Relaxed surfaces of HoWO4Br (P-1)

Miller indices refer to the conventional cell with roughly a = 6.2 Å, b = 7.3 Å, c = 7.0 Å, alpha = 93.5°, beta = 103.0°, gamma = 122.0°. A slab's termination, or an adsorbate's site, needn't be the most stable one. Unless it was free, the lattice is the bulk crystal's, which may come from another functional.

A (100) slab (6 Br, 6 Ho, 24 O and 6 W atoms), relaxed in r2SCAN:
42
Lattice="6.9564 0 0 0.5155 7.1822 0 0 0 31.1526" pbc="T T F"
O 6.595 0 7.651
Br 0.701 3.909 8.36
W 7.051 6.974 9.33
O 5.623 5.846 9.809
O 5.996 1.39 9.972
O 1.764 6.639 9.965
Ho 6.056 3.536 10.503
Ho 3.734 6.433 10.843
O 3.81 4.155 10.987
O 3.019 1.43 11.209
O 1.026 3.427 11.569
W 2.699 3.016 11.897
O 5.433 2.637 12.59
Br 5.983 6.213 12.826
Br 2.51 6.119 13.322
O 2.821 2.883 13.669
W 5.466 2.457 14.35
O 0.164 2.08 14.853
O 4.304 1.202 15
O 5.025 4.004 15.084
Ho 4.621 6.179 15.411
Ho 2.223 2.233 15.741
O 1.819 4.408 16.069
O 2.025 0.027 16.152
O 6.679 6.331 16.3
W 1.378 5.954 16.802
O 4.023 5.529 17.483
Br 4.334 2.292 17.83
Br 0.861 2.198 18.326
O 1.411 5.774 18.562
W 4.145 5.396 19.256
O 5.818 4.984 19.584
O 3.824 6.981 19.944
O 3.034 4.256 20.166
Ho 3.11 1.978 20.31
Ho 0.788 4.875 20.649
O 5.079 1.772 21.187
O 0.848 7.021 21.181
O 1.221 2.566 21.344
W 6.749 1.437 21.823
Br 6.142 4.502 22.793
O 6.69 1.229 23.502

A (001) slab (4 Br, 4 Ho, 16 O and 4 W atoms), relaxed in r2SCAN:
28
Lattice="5.9984 0 0 2.3768 6.2237 0 0 0 26.9115" pbc="T T F"
Br 0.358 0.541 6.045
Ho 2.165 1.239 7.853
O 3.85 2.651 7.876
O 5.16 5.306 7.984
O 6.711 2.867 8.388
W 5.138 3.648 8.622
O 2.026 0.897 10.029
O 4.807 3.733 10.365
W 2.031 1.114 11.776
Br 7.36 5.222 11.752
O 6.564 1.987 12.248
O 3.455 2.054 12.236
Ho 5.066 3.623 12.549
O 4.285 5.747 12.637
O 3.427 3.778 14.275
Ho 2.646 5.902 14.363
O 1.88 1.248 14.676
O 4.769 1.315 14.663
W 3.304 2.188 15.136
Br 6.35 4.304 15.159
O 2.905 5.793 16.546
O 3.309 2.405 16.882
W 2.574 5.878 18.29
O 4.622 0.435 18.523
O 2.552 4.22 18.928
O 1.485 0.651 19.035
Ho 3.17 2.063 19.059
Br 4.977 2.761 20.866

A (1-10) slab (4 Br, 4 Ho, 16 O and 4 W atoms), relaxed in r2SCAN:
28
Lattice="6.9564 0 0 1.8263 6.4069 0 0 0 26.6206" pbc="T T F"
Br 1.838 5.538 6.895
O 6.592 3.098 8.42
Ho 1.973 4.456 9.237
O 4.152 4.167 9.509
W 5.776 3.521 9.873
O 1.859 2.42 10.121
O 6.973 4.791 10.469
O 2.308 6.3 10.468
O 5.665 2.052 10.899
W 1.679 1.039 11.192
O 3.287 0.362 11.436
Ho 5.457 0.067 11.936
O 0.944 1.528 12.734
Br 2.238 4.603 13.051
Br 5.75 4.508 13.569
O 5.217 1.175 13.887
Ho 7.661 2.637 14.685
O 2.874 2.342 15.184
W 4.482 1.665 15.429
O 0.496 0.651 15.722
O 5.68 2.81 16.152
O 7.971 4.319 16.151
O 4.302 0.284 16.5
W 2.211 5.59 16.748
O 3.835 4.943 17.111
Ho 6.015 4.654 17.383
O 8.352 6.013 18.2
Br 6.15 3.573 19.726

A (010) slab (4 Br, 4 Ho, 16 O and 4 W atoms), relaxed in r2SCAN:
28
Lattice="5.9984 0 0 1.5201 6.7883 0 0 0 27.7297" pbc="T T F"
Br 2.316 0.776 7.308
O 5.492 2.358 8.669
Ho 4.224 0.55 9.113
O 6.012 5.183 9.161
W 5.884 3.566 9.904
O 2.732 0.564 10.733
O 5.846 0.603 10.703
O 1.389 3.228 10.817
O 4.482 3.513 10.989
W 1.264 0.395 11.725
O 2.696 5.548 12.372
Ho 2.93 3.345 12.565
O 1.357 1.649 13.038
Br 4.263 1.019 13.682
Br 5.245 4.339 14.048
O 2.152 3.708 14.692
Ho 0.579 2.012 15.164
O 2.333 6.597 15.358
W 2.245 4.962 16.004
O 5.025 1.844 16.741
O 2.119 2.129 16.912
O 3.661 4.754 17.026
O 6.775 4.793 16.997
W 3.624 1.791 17.826
O 3.495 0.174 18.569
Ho 5.283 4.807 18.617
O 4.015 2.999 19.061
Br 1.193 4.581 20.422

A (1-20) slab (8 Br, 8 Ho, 32 O and 8 W atoms), relaxed in r2SCAN:
56
Lattice="6.9564 0 0 -3.8194 9.9518 0 0 0 29.055" pbc="T T F"
O 0.486 6.572 7.77
O 1.812 2.869 8.029
Br 1.939 9.664 8.083
O 4.693 2.903 8.703
O 3.095 5.36 8.873
Ho -0.132 2.235 9.074
W 3.074 3.579 9.059
W 0.087 6.176 9.382
Ho 3.369 7.563 9.437
Br 1.949 0.036 9.515
O 0.081 4.388 9.478
O -1.562 6.786 9.671
O 1.377 7.06 10.402
O 2.565 3.167 10.714
O -0.627 1.991 11.199
O 3.491 8.26 11.53
O -0.541 8.353 12.336
O 1.719 0.825 12.617
Ho 1.542 7.577 12.618
W -2.157 9.008 12.585
Br 0.071 5.12 12.682
Br 3.567 5.503 12.786
W 5.799 1.612 12.856
Ho 2.1 3.038 12.888
O 1.881 9.806 12.991
O 4.195 2.277 13.13
O 0.055 2.373 13.974
O -2.664 8.517 14.206
O 1.186 7.433 14.849
O 2.287 3.626 15.081
O 5.103 3.721 15.925
O 3.597 6.145 16.064
Ho 0.242 2.961 16.167
W 3.499 4.387 16.199
Br 5.731 0.496 16.269
Br 2.271 0.879 16.373
O 0.623 5.174 16.438
Ho -3.02 8.373 16.437
W 0.679 6.943 16.47
O -0.937 7.597 16.719
O 1.988 7.691 17.525
O 2.968 4.008 17.856
O -0.223 2.831 18.341
O -2.855 8.89 18.653
O 0.085 9.164 19.384
Br 0.393 5.963 19.54
O 2.261 1.61 19.577
Ho 2.11 8.388 19.618
W -1.565 9.774 19.673
W -0.732 2.42 19.996
Ho 2.474 3.763 19.981
O 6.204 0.639 20.182
O 4.605 3.096 20.352
O 0.53 3.129 21.026
Br 3.54 6.286 20.972
O -1.964 9.379 21.285
